Relaxed structures from a DFT study of Ru at the Σ13 (510)[001] symmetric tilt grain boundary in bcc Mo

They can include metastable forms and reference structures, such as a clean host or a free molecule. Learned potentials proposed many of the starting structures, and made any amorphous part.

A slab (126 Mo and 1 Ru atoms), relaxed in r2SCAN with the first 18 atoms held:
127
Lattice="4.7262 8.0329 0 -4.7262 8.0329 0 0 0 38.15" pbc="T T F"
Mo -0.001 0.581 16.855
Mo -1.576 8.614 16.855
Mo 1.574 8.614 16.855
Mo -0.001 3.778 17.191
Mo -1.576 11.811 17.191
Mo 1.574 11.811 17.191
Mo -3.152 6.834 18.464
Mo -0.001 6.834 18.464
Mo 3.15 6.834 18.464
Mo -3.152 9.975 18.459
Mo -0.001 9.975 18.459
Mo 3.15 9.975 18.459
Mo -0.001 3.777 19.731
Mo -1.576 11.81 19.731
Mo 1.574 11.81 19.731
Mo -0.001 0.579 20.065
Mo -1.576 8.612 20.065
Mo 1.574 8.612 20.065
Mo -1.577 4.216 6.506
Mo 1.574 4.217 6.506
Mo -0.002 12.249 6.506
Mo -1.576 7.395 7.108
Mo 1.574 7.391 7.108
Mo -0.003 15.427 7.108
Mo -0.002 2.525 7.527
Mo -1.577 10.558 7.528
Mo 1.574 10.558 7.527
Mo -3.152 5.576 8.118
Mo -0.002 5.576 8.119
Mo 3.149 5.576 8.119
Mo -3.152 8.631 8.734
Mo -0.002 8.631 8.734
Mo 3.149 8.631 8.734
Mo -1.577 3.688 9.407
Mo 1.574 3.688 9.407
Mo -0.001 11.721 9.407
Mo -1.577 6.792 10.054
Mo 1.574 6.792 10.054
Mo -0.002 14.825 10.054
Mo -0.002 1.838 10.616
Mo -1.577 9.871 10.616
Mo 1.574 9.871 10.616
Mo -0.001 4.945 11.226
Mo -1.577 12.978 11.226
Mo 1.574 12.978 11.226
Mo -3.152 8.027 11.87
Mo -0.001 8.027 11.87
Mo 3.149 8.027 11.87
Mo -1.577 3.086 12.464
Mo 1.574 3.086 12.464
Mo -0.001 11.119 12.464
Mo -1.577 6.179 13.14
Mo 1.574 6.179 13.14
Mo -0.001 14.212 13.141
Mo -0.001 1.226 13.719
Mo -1.577 9.259 13.719
Mo 1.574 9.259 13.719
Mo -0.001 4.348 14.279
Mo -1.577 12.381 14.28
Mo 1.574 12.381 14.28
Mo -3.152 7.411 15.007
Mo -0.001 7.411 15.007
Mo 3.15 7.411 15.007
Mo -3.152 10.495 15.479
Mo -0.001 10.495 15.478
Mo 3.15 10.495 15.479
Mo -1.576 5.632 16.269
Mo 1.574 5.632 16.269
Mo -0.001 13.665 16.269
Mo -1.576 5.63 20.655
Mo 1.573 5.63 20.655
Mo -0.001 13.663 20.66
Mo -3.152 10.498 21.436
Mo -0.001 10.496 21.438
Mo 3.15 10.498 21.436
Mo -3.152 7.411 21.91
Mo -0.001 7.41 21.91
Mo 3.149 7.411 21.91
Mo -0.001 4.349 22.644
Mo -1.577 12.381 22.637
Mo 1.574 12.381 22.637
Mo -0.001 1.226 23.197
Mo -1.577 9.259 23.198
Mo 1.575 9.259 23.198
Mo -1.576 6.183 23.791
Mo 1.574 6.183 23.791
Mo -0.001 14.216 23.801
Mo -1.576 3.097 24.463
Mo 1.574 3.097 24.463
Mo -0.001 11.128 24.464
Mo -3.152 8.031 25.042
Mo -0.001 8.029 25.037
Mo 3.149 8.031 25.042
Mo -0.002 4.949 25.691
Mo -1.575 12.98 25.672
Mo 1.572 12.98 25.672
Mo -0.002 1.852 26.293
Mo -1.576 9.887 26.299
Mo 1.573 9.887 26.299
Mo -1.576 6.797 26.905
Mo 1.573 6.797 26.905
Mo -0.002 14.828 26.915
Mo -0.002 11.732 27.536
Mo -1.591 3.704 27.554
Mo 1.587 3.704 27.554
Mo -0.002 8.647 28.109
Mo -3.149 8.653 28.127
Mo 3.146 8.653 28.127
Mo -3.157 5.551 28.729
Mo 3.153 5.551 28.729
Mo -0.002 5.56 28.766
Mo -0.002 2.458 29.368
Mo -1.57 10.487 29.431
Mo 1.566 10.487 29.431
Mo -1.566 7.418 30.035
Mo 1.562 7.418 30.035
Mo -0.002 15.478 30.017
Mo -0.002 12.449 30.6
Mo -1.61 4.366 30.665
Mo 1.607 4.365 30.665
Mo -0.002 9.192 31.062
Mo -3.208 9.263 31.125
Mo 3.205 9.263 31.125
Mo -3.125 6.129 31.653
Mo -0.002 6.051 31.685
Mo 3.122 6.128 31.654
Ru -0.002 3.041 32.103

A slab (125 Mo and 1 Ru atoms), relaxed in r2SCAN with the first 18 atoms held:
126
Lattice="4.7262 8.0329 0 -4.7262 8.0329 0 0 0 38.15" pbc="T T F"
Mo -0.001 0.581 16.855
Mo -1.576 8.614 16.855
Mo 1.574 8.614 16.855
Mo -0.001 3.778 17.191
Mo -1.576 11.811 17.191
Mo 1.574 11.811 17.191
Mo -3.152 6.834 18.464
Mo -0.001 6.834 18.464
Mo 3.15 6.834 18.464
Mo -3.152 9.975 18.459
Mo -0.001 9.975 18.459
Mo 3.15 9.975 18.459
Mo -0.001 3.777 19.731
Mo -1.576 11.81 19.731
Mo 1.574 11.81 19.731
Mo -0.001 0.579 20.065
Mo -1.576 8.612 20.065
Mo 1.574 8.612 20.065
Mo -1.54 4.204 6.514
Mo -0.038 12.237 6.513
Ru 1.575 4.218 6.627
Mo 1.575 7.327 7.09
Mo -1.575 7.409 7.113
Mo -0.004 15.442 7.113
Mo -0.034 2.479 7.548
Mo -1.544 10.512 7.548
Mo 1.574 10.553 7.528
Mo -3.152 5.557 8.105
Mo -0.017 5.608 8.112
Mo 3.165 5.608 8.112
Mo -3.152 8.637 8.742
Mo 0.007 8.63 8.742
Mo 3.141 8.631 8.742
Mo -1.576 3.688 9.407
Mo 1.574 3.687 9.383
Mo -0.001 11.721 9.407
Mo -1.58 6.801 10.056
Mo 1.574 6.797 10.052
Mo 0.003 14.834 10.056
Mo 0 1.843 10.615
Mo -1.578 9.876 10.615
Mo 1.574 9.874 10.621
Mo 0.001 4.946 11.215
Mo -1.579 12.979 11.215
Mo 1.574 12.983 11.224
Mo -3.152 8.03 11.877
Mo -0.001 8.025 11.873
Mo 3.149 8.025 11.873
Mo -1.577 3.088 12.464
Mo 1.574 3.091 12.456
Mo 0 11.121 12.464
Mo -1.577 6.181 13.14
Mo 1.574 6.182 13.141
Mo -0.001 14.214 13.14
Mo -0.001 1.228 13.719
Mo -1.577 9.261 13.719
Mo 1.574 9.261 13.721
Mo -0.001 4.349 14.278
Mo -1.577 12.382 14.278
Mo 1.574 12.382 14.279
Mo -3.152 7.411 15.009
Mo -0.001 7.411 15.007
Mo 3.15 7.411 15.007
Mo -3.152 10.496 15.476
Mo -0.002 10.496 15.478
Mo 3.15 10.496 15.478
Mo -1.576 5.631 16.267
Mo 1.574 5.631 16.271
Mo -0.001 13.664 16.267
Mo -1.576 5.63 20.657
Mo 1.575 5.63 20.657
Mo -0.001 13.663 20.657
Mo -3.152 10.499 21.437
Mo -0.001 10.499 21.437
Mo 3.15 10.499 21.437
Mo -3.152 7.411 21.91
Mo -0.001 7.411 21.91
Mo 3.15 7.411 21.91
Mo -0.001 4.349 22.64
Mo -1.576 12.382 22.64
Mo 1.575 12.382 22.641
Mo -0.001 1.228 23.199
Mo -1.576 9.261 23.199
Mo 1.575 9.261 23.199
Mo -1.576 6.186 23.797
Mo 1.575 6.186 23.797
Mo -0.001 14.219 23.797
Mo -1.576 3.099 24.465
Mo 1.575 3.099 24.465
Mo -0.001 11.132 24.465
Mo -3.151 8.031 25.034
Mo -0.001 8.031 25.034
Mo 3.15 8.031 25.034
Mo -0.001 4.95 25.68
Mo -1.576 12.983 25.68
Mo 1.575 12.983 25.68
Mo -0.001 1.858 26.3
Mo -1.576 9.89 26.3
Mo 1.575 9.89 26.301
Mo -1.576 6.8 26.916
Mo 1.575 6.8 26.916
Mo -0.001 14.833 26.916
Mo -1.576 3.704 27.545
Mo 1.575 3.704 27.545
Mo -0.001 11.737 27.545
Mo -3.151 8.654 28.105
Mo 0 8.654 28.105
Mo 3.15 8.654 28.105
Mo -3.151 5.549 28.746
Mo 0 5.549 28.746
Mo 3.15 5.549 28.746
Mo 0 2.459 29.432
Mo -1.576 10.492 29.432
Mo 1.575 10.492 29.432
Mo -1.576 7.436 30.032
Mo 1.575 7.436 30.032
Mo -0.001 15.469 30.033
Mo -1.576 4.392 30.626
Mo 1.575 4.392 30.626
Mo -0.001 12.425 30.627
Mo -0.001 9.249 31.054
Mo -3.15 9.25 31.054
Mo 3.15 9.252 31.053
Mo -3.151 6.087 31.651
Mo 0 6.087 31.65
Mo 3.15 6.086 31.651

A slab (125 Mo and 1 Ru atoms), relaxed in r2SCAN with the first 18 atoms held:
126
Lattice="4.7262 8.0329 0 -4.7262 8.0329 0 0 0 38.15" pbc="T T F"
Mo -0.001 0.581 16.855
Mo -1.576 8.614 16.855
Mo 1.574 8.614 16.855
Mo -0.001 3.778 17.191
Mo -1.576 11.811 17.191
Mo 1.574 11.811 17.191
Mo -3.152 6.834 18.464
Mo -0.001 6.834 18.464
Mo 3.15 6.834 18.464
Mo -3.152 9.975 18.459
Mo -0.001 9.975 18.459
Mo 3.15 9.975 18.459
Mo -0.001 3.777 19.731
Mo -1.576 11.81 19.731
Mo 1.574 11.81 19.731
Mo -0.001 0.579 20.065
Mo -1.576 8.612 20.065
Mo 1.574 8.612 20.065
Mo -1.577 4.217 6.505
Mo 1.574 4.218 6.505
Mo -0.002 12.25 6.505
Mo -1.576 7.395 7.108
Mo 1.574 7.393 7.108
Mo -0.002 15.427 7.108
Mo -0.002 2.526 7.527
Mo -1.577 10.559 7.527
Mo 1.574 10.559 7.527
Mo -3.152 5.577 8.118
Mo -0.002 5.577 8.119
Mo 3.149 5.577 8.119
Mo -3.152 8.631 8.733
Mo -0.002 8.631 8.733
Mo 3.149 8.631 8.733
Mo -1.577 3.689 9.407
Mo 1.574 3.689 9.407
Mo -0.001 11.722 9.407
Mo -1.577 6.793 10.054
Mo 1.574 6.793 10.054
Mo -0.001 14.826 10.054
Mo -0.001 1.838 10.616
Mo -1.577 9.871 10.616
Mo 1.574 9.871 10.616
Mo -0.001 4.946 11.226
Mo -1.577 12.979 11.226
Mo 1.574 12.979 11.226
Mo -3.152 8.027 11.87
Mo -0.001 8.027 11.87
Mo 3.15 8.027 11.87
Mo -1.577 3.086 12.464
Mo 1.574 3.086 12.464
Mo -0.001 11.119 12.464
Mo -1.577 6.179 13.14
Mo 1.574 6.179 13.14
Mo -0.001 14.212 13.14
Mo -0.001 1.226 13.719
Mo -1.577 9.259 13.719
Mo 1.574 9.259 13.719
Mo -0.001 4.348 14.279
Mo -1.577 12.382 14.279
Mo 1.574 12.381 14.279
Mo -3.152 7.411 15.007
Mo -0.001 7.411 15.007
Mo 3.15 7.411 15.007
Mo -3.152 10.495 15.479
Mo -0.001 10.495 15.478
Mo 3.15 10.495 15.478
Mo -1.577 5.631 16.269
Mo 1.574 5.631 16.269
Mo -0.001 13.664 16.268
Mo -1.576 5.631 20.655
Mo 1.575 5.63 20.656
Mo -0.001 13.664 20.655
Mo -3.152 10.498 21.436
Mo -0.001 10.498 21.437
Mo 3.15 10.498 21.437
Mo -3.152 7.41 21.912
Mo -0.001 7.411 21.909
Mo 3.15 7.412 21.909
Mo -0.001 4.35 22.641
Mo -1.576 12.383 22.641
Mo 1.575 12.381 22.639
Mo -0.001 1.228 23.198
Mo -1.576 9.261 23.198
Mo 1.575 9.261 23.197
Mo -1.577 6.186 23.796
Mo 1.575 6.186 23.795
Mo 0 14.219 23.796
Mo -1.577 3.098 24.463
Mo 1.575 3.099 24.462
Mo 0 11.131 24.463
Mo -3.152 8.033 25.043
Mo 0 8.03 25.035
Mo 3.15 8.03 25.035
Mo 0.001 4.947 25.679
Mo -1.578 12.98 25.679
Mo 1.575 12.983 25.675
Mo 0 1.855 26.302
Mo -1.577 9.888 26.302
Mo 1.575 9.89 26.297
Mo -1.576 6.803 26.917
Mo 1.575 6.802 26.919
Mo 0 14.836 26.917
Mo -1.584 3.709 27.537
Mo 1.575 3.702 27.545
Mo 0.008 11.742 27.537
Mo -3.151 8.656 28.123
Mo 0.002 8.654 28.113
Mo 3.148 8.654 28.114
Mo -3.151 5.544 28.743
Mo 0.011 5.536 28.739
Mo 3.139 5.536 28.739
Mo -0.031 2.474 29.415
Mo -1.546 10.506 29.415
Mo 1.575 10.477 29.445
Mo -1.554 7.418 30.034
Mo 1.575 7.428 30.046
Mo -0.023 15.451 30.034
Mo 1.575 4.335 30.626
Mo -1.581 4.381 30.609
Mo 0.005 12.414 30.609
Ru -3.151 9.22 30.981
Mo -0.086 9.277 31.059
Mo 3.236 9.277 31.059
Mo 0.003 6.082 31.628
Mo 3.147 6.081 31.628
Mo -3.151 6.176 31.625
